Relaxed structures: Cu(001) on Ga-ended Ti2GaC(0001) (211 MAX structure)

The metal film is strained to fit the substrate, and the learned potential PET-MAD placed it. DFT then relaxed the substrate's upper half and the film's two nearest planes, with the rest of the film rigid.

The substrate's slab alone (10 C, 10 Ga and 20 Ti atoms), relaxed in r2SCAN+rVV10:
40
Lattice="0 5.3021 0 -7.6529 2.6511 0 0 0 29.2601" pbc="T T F"
Ti -1.531 0.883 5.5
Ti -6.123 3.534 5.5
Ti -3.062 3.534 5.5
Ti -0.001 3.534 5.5
Ti -4.592 6.185 5.5
C -4.593 2.651 6.615
C -1.532 2.651 6.615
C -6.124 5.302 6.615
C -3.062 5.302 6.615
C -0.001 5.302 6.615
Ti -3.062 1.767 7.781
Ti -0.001 1.767 7.781
Ti -4.593 4.419 7.781
Ti -1.532 4.418 7.781
Ti -6.123 7.069 7.781
Ga -1.531 0.884 9.957
Ga -6.122 3.535 9.957
Ga -3.061 3.535 9.957
Ga 0 3.535 9.957
Ga -4.592 6.186 9.957
Ti -3.061 1.767 12.141
Ti 0 1.767 12.141
Ti -4.592 4.418 12.141
Ti -1.531 4.418 12.141
Ti -6.122 7.069 12.141
C 0 0 13.272
C -4.592 2.651 13.272
C -1.53 2.651 13.272
C -6.122 5.302 13.272
C -3.061 5.302 13.272
Ti -1.53 0.883 14.435
Ti -6.122 3.534 14.435
Ti -3.061 3.534 14.435
Ti 0 3.534 14.435
Ti -4.591 6.185 14.435
Ga -3.062 1.767 16.573
Ga -0.001 1.767 16.573
Ga -4.593 4.418 16.573
Ga -1.531 4.418 16.573
Ga -6.123 7.069 16.573

The strained film alone (24 Cu atoms), relaxed in r2SCAN+rVV10:
24
Lattice="0 5.3021 0 -7.6529 2.6511 0 0 0 29.2601" pbc="T T F"
Cu -1.534 0.657 18.795
Cu -6.636 3.309 18.795
Cu -4.085 3.309 18.795
Cu -1.534 3.309 18.795
Cu -6.636 5.96 18.795
Cu -4.085 5.96 18.795
Cu -5.36 1.983 20.435
Cu -2.809 1.983 20.435
Cu -0.259 1.983 20.435
Cu -5.36 4.634 20.435
Cu -2.809 4.634 20.435
Cu -0.259 4.634 20.435
Cu -1.533 0.659 22.149
Cu -6.635 3.31 22.149
Cu -4.083 3.31 22.149
Cu -1.533 3.31 22.149
Cu -6.635 5.961 22.149
Cu -4.083 5.961 22.149
Cu -5.359 1.984 23.929
Cu -2.808 1.984 23.929
Cu -0.257 1.984 23.929
Cu -5.359 4.635 23.929
Cu -2.808 4.635 23.929
Cu -0.257 4.635 23.929
